Relaxed surfaces of MoHfCo2Si2 (Cmc21)

Miller indices refer to the conventional cell with roughly a = 4.8 Å, b = 8.4 Å, c = 7.7 Å. A slab's termination, or an adsorbate's site, needn't be the most stable one. Unless it was free, the lattice is the bulk crystal's, which may come from another functional.

A (001) slab (4 Co, 2 Hf, 2 Mo and 4 Si atoms), relaxed in RPBE with the first 6 atoms held:
12
Lattice="4.8265 0 0 2.35 4.2157 0 0 0 21.4425" pbc="T T F"
Co 4.762 1.37 10.001
Si 5.841 3.431 10.003
Co 3.515 3.492 10.001
Hf 2.421 1.422 11.439
Si 7.175 4.215 11.976
Mo 4.821 2.832 12.441
Hf 4.716 2.77 7.617
Si 7.162 4.207 7.961
Mo 2.35 1.38 8.579
Co 3.624 0.736 13.73
Co 2.408 2.807 13.73
Si 1.252 0.735 14.004

A (001) slab (4 Co, 2 Hf, 2 Mo and 4 Si atoms), relaxed in RPBE with the first 6 atoms held:
12
Lattice="4.8265 0 0 2.35 4.2157 0 0 0 21.4425" pbc="T T F"
Hf 4.716 2.77 6.367
Si 7.162 4.207 6.711
Mo 2.35 1.38 7.329
Co 4.762 1.37 8.751
Si 5.841 3.431 8.753
Co 3.515 3.492 8.751
Hf 2.446 1.437 10.205
Si 0.073 0.043 10.665
Mo 4.805 2.823 11.423
Co 3.646 0.721 12.486
Co 2.405 2.834 12.486
Si 1.276 0.75 12.76

A (001) slab (4 Co, 2 Hf, 2 Mo and 4 Si atoms), relaxed in RPBE with the first 6 atoms held:
12
Lattice="4.8265 0 0 2.35 4.2157 0 0 0 21.4425" pbc="T T F"
Si 1.252 0.735 6.189
Co 3.624 0.736 6.462
Co 2.408 2.807 6.462
Mo 4.821 2.832 7.751
Si 7.175 4.215 8.216
Hf 2.421 1.422 8.753
Co 4.753 1.364 10.21
Si 5.855 3.439 10.203
Co 3.506 3.488 10.21
Mo 2.348 1.379 11.621
Si 7.163 4.208 12.25
Hf 4.715 2.77 12.584

A (001) slab with N added as an adsorbate (12 Co, 6 Hf, 6 Mo, 1 N and 12 Si atoms), relaxed in RPBE with the first 18 atoms held:
37
Lattice="7.1765 4.2157 0 -0.1264 8.4314 0 0 0 21.4425" pbc="T T F"
Si 1.252 0.735 6.189
Si 3.602 4.951 6.189
Si 5.952 9.167 6.189
Co 2.408 2.807 6.462
Co 1.148 4.952 6.462
Co 5.974 4.952 6.462
Co -0.069 7.023 6.462
Co 4.758 7.023 6.462
Co 3.498 9.168 6.462
Mo -0.006 2.832 7.751
Mo 4.821 2.832 7.751
Mo 2.344 7.048 7.751
Si 2.348 4.215 8.216
Si 7.175 4.215 8.216
Si 4.698 8.43 8.216
Hf 2.421 1.422 8.753
Hf -0.056 5.638 8.753
Hf 4.771 5.638 8.753
Co 7.124 5.613 10.131
Si 1.044 3.443 10.223
Co 3.507 3.488 10.195
Si 5.845 3.456 10.194
Co 2.267 5.578 10.219
Si 3.362 7.635 10.231
Co 1.022 7.727 10.217
Co 5.838 7.692 10.18
Co 4.638 9.806 10.23
Mo 2.373 1.425 11.626
Mo 4.78 5.545 11.633
Mo 7.06 9.659 11.602
Si 0.01 0.271 12.223
Si 4.646 8.406 12.247
Si 2.476 4.212 12.253
Hf 1.994 7.036 12.642
Hf 7.114 7.093 12.64
Hf 4.866 11.238 12.709
N 7.023 11.26 13.08
